Relaxed structures from a DFT study of NH3 adsorbed on amorphous SiO2 with 4.1 Si-CH3 per nm²

They can include metastable forms and reference structures, such as a clean host or a free molecule. Learned potentials proposed many of the starting structures, and made any amorphous part.

A slab (C6H27NO54Si29), relaxed in r2SCAN+rVV10 with the first 34 atoms held:
117
Lattice="12.0481 0 0 -0.1842 12.0409 0 0 0 28" pbc="T T F"
H 6.495 8.504 5
H 1.397 2.37 5.221
H 5.891 4.253 5.189
H 11.44 11.547 5.236
O 0.269 11.591 5.618
O 0.771 2.226 5.933
O 8.161 3.645 6.092
H 10.633 4.226 6.212
Si 6.606 3.958 6.436
Si 6.571 8.685 6.449
Si 0.771 0.764 6.654
O 7.192 10.182 6.744
H 2.94 4.14 6.884
Si 9.444 3.98 7.027
O 5.941 2.668 7.147
O 7.549 7.546 7.092
O 5.076 8.57 7.086
O 2.237 0.405 7.21
O 6.488 5.182 7.481
O 9.145 0.083 7.704
O 11.695 0.874 7.784
O 9.067 5.368 7.81
O 3.884 10.753 7.875
O 9.703 2.679 7.951
Si 7.654 6.183 7.968
Si 7.948 10.878 8
Si 3.326 0.06 8.346
Si 10.2 1.178 8.301
Si 4.285 9.267 8.312
O 8.806 9.659 8.647
O 2.967 8.441 8.835
O 6.863 11.426 9.101
O 5.329 9.28 9.562
O 2.308 11.819 9.685
Si 3.002 4.306 8.334
O 3.002 5.901 8.479
O 4.468 1.164 8.657
Si 5.357 2.516 8.664
O 4.369 3.743 8.987
O 1.781 3.634 9.167
O 7.331 6.45 9.53
Si 2.846 7.031 9.592
O 6.516 2.615 9.808
O 10.337 1.085 9.901
Si 9.22 9.481 10.205
O 1.414 6.811 10.323
O 10.696 10.051 10.445
O 11.709 3.271 10.572
O 4.139 7.033 10.591
Si 1.278 3.342 10.681
O 9.041 7.969 10.715
Si 7.105 11.452 10.711
O 9.019 3.143 10.808
Si 10.442 2.335 10.93
Si 4.979 8.405 10.918
Si 7.582 2.397 11.012
Si 7.701 7.085 10.969
Si 2.024 0.323 11.13
O 7.938 0.832 11.059
O 8.194 10.344 11.094
O 1.979 1.961 11.213
O 0.334 11.868 11.352
O 6.418 7.96 11.511
O 1.645 4.6 11.677
O 5.88 11.231 11.74
Si 1.159 6.165 11.797
O 3.967 9.26 11.844
Si 11.452 10.622 11.752
O 8.044 5.999 12.091
O 0.332 9.376 12.198
O 2.79 11.671 12.249
O 10.732 1.786 12.408
H 4.469 5.388 12.379
O 11.712 6.213 12.431
O 7.053 2.716 12.517
H 5.348 4.047 12.646
O 1.95 7.212 12.777
H 3.744 4.037 12.897
Si 3.382 10.314 12.933
O 10.408 11.213 12.864
N 4.579 4.6 13.01
H 10.368 4.332 13.168
H 8.884 3.476 13.292
Si 1.164 8.557 13.322
Si 5.995 11.198 13.404
Si 10.316 0.67 13.509
Si 8.554 5.868 13.651
H 7.113 9.085 13.691
H 8.318 10.36 13.709
C 9.454 4.259 13.759
O 6.206 0.68 13.922
O 8.756 0.989 13.858
Si 7.341 1.821 13.896
O 2.27 9.586 13.864
O 4.567 10.665 13.943
Si 11.323 6.654 13.996
O 9.736 6.974 13.994
C 7.317 10.099 14.038
O 0.068 8.041 14.384
H 6.263 5.568 14.515
H 6.836 7.221 14.715
H 0.355 0.726 14.783
H 9.722 3.965 14.771
H 11.972 4.387 14.825
C 7.133 6.172 14.781
C 11.343 0.837 15.021
H 7.287 10.098 15.13
C 11.96 5.405 15.208
H 6.105 3.3 15.347
C 7.072 2.798 15.425
H 11.2 1.81 15.494
H 0.937 5.683 15.464
H 11.086 0.065 15.75
H 7.824 3.541 15.665
H 7.402 5.976 15.822
H 11.38 5.418 16.134
H 7.01 2.088 16.254

A slab (C6H27NO54Si29), relaxed in r2SCAN+rVV10 with the first 34 atoms held:
117
Lattice="12.0481 0 0 -0.1842 12.0409 0 0 0 28" pbc="T T F"
H 6.495 8.504 5
H 1.397 2.37 5.221
H 5.891 4.253 5.189
H 11.44 11.547 5.236
O 0.269 11.591 5.618
O 0.771 2.226 5.933
O 8.161 3.645 6.092
H 10.633 4.226 6.212
Si 6.606 3.958 6.436
Si 6.571 8.685 6.449
Si 0.771 0.764 6.654
O 7.192 10.182 6.744
H 2.94 4.14 6.884
Si 9.444 3.98 7.027
O 5.941 2.668 7.147
O 7.549 7.546 7.092
O 5.076 8.57 7.086
O 2.237 0.405 7.21
O 6.488 5.182 7.481
O 9.145 0.083 7.704
O 11.695 0.874 7.784
O 9.067 5.368 7.81
O 3.884 10.753 7.875
O 9.703 2.679 7.951
Si 7.654 6.183 7.968
Si 7.948 10.878 8
Si 3.326 0.06 8.346
Si 10.2 1.178 8.301
Si 4.285 9.267 8.312
O 8.806 9.659 8.647
O 2.967 8.441 8.835
O 6.863 11.426 9.101
O 5.329 9.28 9.562
O 2.308 11.819 9.685
Si 3.001 4.308 8.335
O 3 5.902 8.478
O 4.468 1.165 8.659
Si 5.357 2.517 8.666
O 4.367 3.743 8.988
O 1.781 3.639 9.173
O 7.329 6.455 9.527
Si 2.851 7.031 9.594
O 6.513 2.623 9.815
O 10.338 1.084 9.9
Si 9.221 9.483 10.204
O 1.42 6.811 10.33
O 10.7 10.049 10.437
O 11.71 3.271 10.581
O 4.145 7.031 10.587
Si 1.279 3.342 10.686
O 9.043 7.972 10.716
Si 7.105 11.455 10.711
O 9.022 3.143 10.809
Si 10.442 2.332 10.931
Si 4.982 8.4 10.919
Si 7.58 2.406 11.02
Si 7.704 7.086 10.965
Si 2.024 0.322 11.129
O 7.93 0.839 11.058
O 8.2 10.352 11.094
O 1.976 1.959 11.214
O 0.335 11.866 11.35
O 6.424 7.96 11.513
O 1.648 4.599 11.689
Si 11.456 10.616 11.745
O 5.882 11.227 11.741
Si 1.159 6.165 11.801
O 3.971 9.255 11.848
O 8.058 5.984 12.069
O 0.343 9.372 12.184
O 2.791 11.671 12.249
O 10.732 1.773 12.406
O 11.708 6.216 12.427
O 7.066 2.729 12.528
H 4.851 3.784 12.738
O 1.945 7.207 12.792
Si 3.381 10.312 12.933
O 10.414 11.197 12.861
H 10.397 4.326 13.16
H 8.933 3.437 13.295
H 3.325 3.821 13.282
Si 1.159 8.558 13.321
Si 5.991 11.206 13.404
Si 10.312 0.654 13.503
H 4.235 2.493 13.492
N 4.26 3.508 13.515
Si 8.557 5.834 13.627
C 9.483 4.242 13.748
H 7.085 9.087 13.74
H 8.308 10.345 13.699
O 8.749 0.962 13.839
O 6.194 0.694 13.91
Si 7.349 1.821 13.897
O 2.267 9.585 13.864
O 4.562 10.673 13.944
Si 11.313 6.657 13.992
O 9.719 6.953 13.997
C 7.309 10.108 14.052
O 0.046 8.053 14.373
H 6.292 5.391 14.474
H 6.707 7.101 14.587
C 7.095 6.089 14.721
H 0.345 0.715 14.789
H 9.754 3.97 14.766
H -0.054 4.4 14.826
C 11.331 0.825 15.022
H 7.297 10.14 15.144
C -0.08 5.419 15.206
H 6.138 3.207 15.448
H 11.184 1.799 15.491
C 7.131 2.752 15.462
H 0.941 5.711 15.463
H 7.866 3.519 15.678
H 11.071 0.055 15.75
H 7.344 5.968 15.777
H 11.389 5.425 16.132
H 7.152 2.017 16.27

A slab (C6H27NO54Si29), relaxed in r2SCAN+rVV10 with the first 34 atoms held:
117
Lattice="12.0481 0 0 -0.1842 12.0409 0 0 0 28" pbc="T T F"
H 6.495 8.504 5
H 1.397 2.37 5.221
H 5.891 4.253 5.189
H 11.44 11.547 5.236
O 0.269 11.591 5.618
O 0.771 2.226 5.933
O 8.161 3.645 6.092
H 10.633 4.226 6.212
Si 6.606 3.958 6.436
Si 6.571 8.685 6.449
Si 0.771 0.764 6.654
O 7.192 10.182 6.744
H 2.94 4.14 6.884
Si 9.444 3.98 7.027
O 5.941 2.668 7.147
O 7.549 7.546 7.092
O 5.076 8.57 7.086
O 2.237 0.405 7.21
O 6.488 5.182 7.481
O 9.145 0.083 7.704
O 11.695 0.874 7.784
O 9.067 5.368 7.81
O 3.884 10.753 7.875
O 9.703 2.679 7.951
Si 7.654 6.183 7.968
Si 7.948 10.878 8
Si 3.326 0.06 8.346
Si 10.2 1.178 8.301
Si 4.285 9.267 8.312
O 8.806 9.659 8.647
O 2.967 8.441 8.835
O 6.863 11.426 9.101
O 5.329 9.28 9.562
O 2.308 11.819 9.685
Si 3 4.308 8.335
O 2.999 5.902 8.478
O 4.468 1.165 8.659
Si 5.357 2.517 8.666
O 4.367 3.744 8.988
O 1.781 3.639 9.174
O 7.329 6.455 9.527
Si 2.851 7.031 9.594
O 6.513 2.623 9.814
O 10.337 1.084 9.9
Si 9.221 9.484 10.204
O 1.419 6.812 10.33
O 10.7 10.05 10.438
O 11.71 3.271 10.58
O 4.144 7.031 10.587
Si 1.279 3.343 10.686
O 9.043 7.973 10.716
Si 7.105 11.455 10.711
O 9.022 3.143 10.809
Si 10.442 2.332 10.931
Si 4.982 8.401 10.919
Si 7.58 2.406 11.019
Si 7.704 7.086 10.965
Si 2.024 0.323 11.129
O 7.929 0.839 11.058
O 8.2 10.352 11.094
O 1.976 1.959 11.215
O 0.335 11.866 11.351
O 6.424 7.961 11.513
O 1.646 4.6 11.688
Si 11.456 10.617 11.746
O 5.882 11.227 11.741
Si 1.158 6.166 11.801
O 3.97 9.256 11.848
O 8.057 5.985 12.07
O 0.342 9.373 12.185
O 2.792 11.672 12.249
O 10.732 1.774 12.407
O 11.707 6.218 12.427
O 7.065 2.73 12.527
H 4.864 3.887 12.708
O 1.944 7.208 12.792
Si 3.381 10.312 12.933
O 10.414 11.199 12.862
H 10.395 4.326 13.162
H 8.928 3.441 13.294
H 3.339 3.877 13.258
Si 1.159 8.558 13.321
H 4.274 2.56 13.42
Si 5.991 11.205 13.404
Si 10.311 0.656 13.504
N 4.281 3.574 13.477
Si 8.556 5.837 13.628
C 9.48 4.243 13.749
H 7.088 9.088 13.74
H 8.309 10.348 13.7
O 8.748 0.964 13.839
O 6.193 0.694 13.909
Si 7.346 1.822 13.896
O 2.267 9.585 13.864
O 4.563 10.671 13.944
Si 11.312 6.657 13.992
O 9.719 6.955 13.997
C 7.31 10.109 14.053
O 0.046 8.053 14.374
H 6.289 5.4 14.478
H 6.711 7.109 14.589
C 7.096 6.095 14.723
H 0.343 0.718 14.791
H 9.749 3.97 14.767
H -0.053 4.4 14.822
C 11.329 0.828 15.023
H 7.297 10.142 15.145
C -0.082 5.418 15.205
H 6.131 3.212 15.437
H 11.182 1.802 15.491
C 7.123 2.756 15.458
H 0.937 5.712 15.466
H 7.858 3.524 15.674
H 11.069 0.058 15.752
H 7.346 5.974 15.779
H 11.383 5.419 16.129
H 7.14 2.024 16.269

A slab (C6H27NO54Si29), relaxed in r2SCAN+rVV10 with the first 34 atoms held:
117
Lattice="12.0481 0 0 -0.1842 12.0409 0 0 0 28" pbc="T T F"
H 6.495 8.504 5
H 1.397 2.37 5.221
H 5.891 4.253 5.189
H 11.44 11.547 5.236
O 0.269 11.591 5.618
O 0.771 2.226 5.933
O 8.161 3.645 6.092
H 10.633 4.226 6.212
Si 6.606 3.958 6.436
Si 6.571 8.685 6.449
Si 0.771 0.764 6.654
O 7.192 10.182 6.744
H 2.94 4.14 6.884
Si 9.444 3.98 7.027
O 5.941 2.668 7.147
O 7.549 7.546 7.092
O 5.076 8.57 7.086
O 2.237 0.405 7.21
O 6.488 5.182 7.481
O 9.145 0.083 7.704
O 11.695 0.874 7.784
O 9.067 5.368 7.81
O 3.884 10.753 7.875
O 9.703 2.679 7.951
Si 7.654 6.183 7.968
Si 7.948 10.878 8
Si 3.326 0.06 8.346
Si 10.2 1.178 8.301
Si 4.285 9.267 8.312
O 8.806 9.659 8.647
O 2.967 8.441 8.835
O 6.863 11.426 9.101
O 5.329 9.28 9.562
O 2.308 11.819 9.685
Si 3.001 4.308 8.335
O 2.999 5.902 8.478
O 4.468 1.165 8.659
Si 5.357 2.517 8.666
O 4.368 3.744 8.988
O 1.781 3.638 9.173
O 7.329 6.455 9.527
Si 2.851 7.031 9.594
O 6.514 2.623 9.814
O 10.338 1.084 9.9
Si 9.221 9.484 10.205
O 1.418 6.813 10.328
O 10.699 10.051 10.439
O 11.71 3.271 10.58
O 4.144 7.031 10.588
Si 1.279 3.343 10.686
O 9.043 7.972 10.716
Si 7.105 11.455 10.711
O 9.023 3.143 10.808
Si 10.442 2.332 10.931
Si 4.982 8.401 10.919
Si 7.581 2.405 11.018
Si 7.704 7.086 10.965
Si 2.024 0.323 11.129
O 7.931 0.838 11.057
O 8.198 10.351 11.094
O 1.977 1.96 11.215
O 0.335 11.867 11.35
O 6.423 7.96 11.513
O 1.645 4.601 11.687
Si 11.455 10.618 11.747
O 5.881 11.23 11.741
Si 1.157 6.167 11.799
O 3.971 9.256 11.848
O 8.057 5.986 12.071
O 0.341 9.373 12.186
O 2.791 11.672 12.249
O 10.732 1.775 12.406
O 11.706 6.219 12.426
O 7.066 2.729 12.526
H 4.884 3.943 12.682
O 1.944 7.208 12.79
Si 3.381 10.312 12.933
O 10.413 11.2 12.863
H 3.361 3.927 13.235
H 10.394 4.327 13.161
H 8.927 3.443 13.293
Si 1.159 8.559 13.321
H 4.298 2.612 13.388
Si 5.991 11.207 13.404
Si 10.312 0.657 13.505
N 4.304 3.625 13.451
Si 8.556 5.838 13.63
C 9.479 4.244 13.749
H 7.088 9.09 13.737
H 8.309 10.351 13.701
O 8.748 0.966 13.841
O 6.193 0.696 13.91
Si 7.347 1.823 13.896
O 2.267 9.585 13.864
O 4.562 10.673 13.944
Si 11.313 6.657 13.991
O 9.72 6.956 13.998
C 7.309 10.11 14.052
O 0.048 8.053 14.375
H 6.289 5.407 14.482
H 6.717 7.114 14.596
C 7.098 6.099 14.727
H 0.345 0.72 14.79
H 9.749 3.968 14.766
H -0.052 4.399 14.818
C 11.332 0.83 15.022
H 7.295 10.14 15.144
C -0.081 5.416 15.203
H 6.132 3.219 15.432
H 11.185 1.805 15.49
C 7.122 2.76 15.457
H 0.939 5.709 15.462
H 7.859 3.525 15.674
H 11.072 0.061 15.752
H 7.35 5.976 15.782
H 11.386 5.416 16.127
H 7.134 2.028 16.269
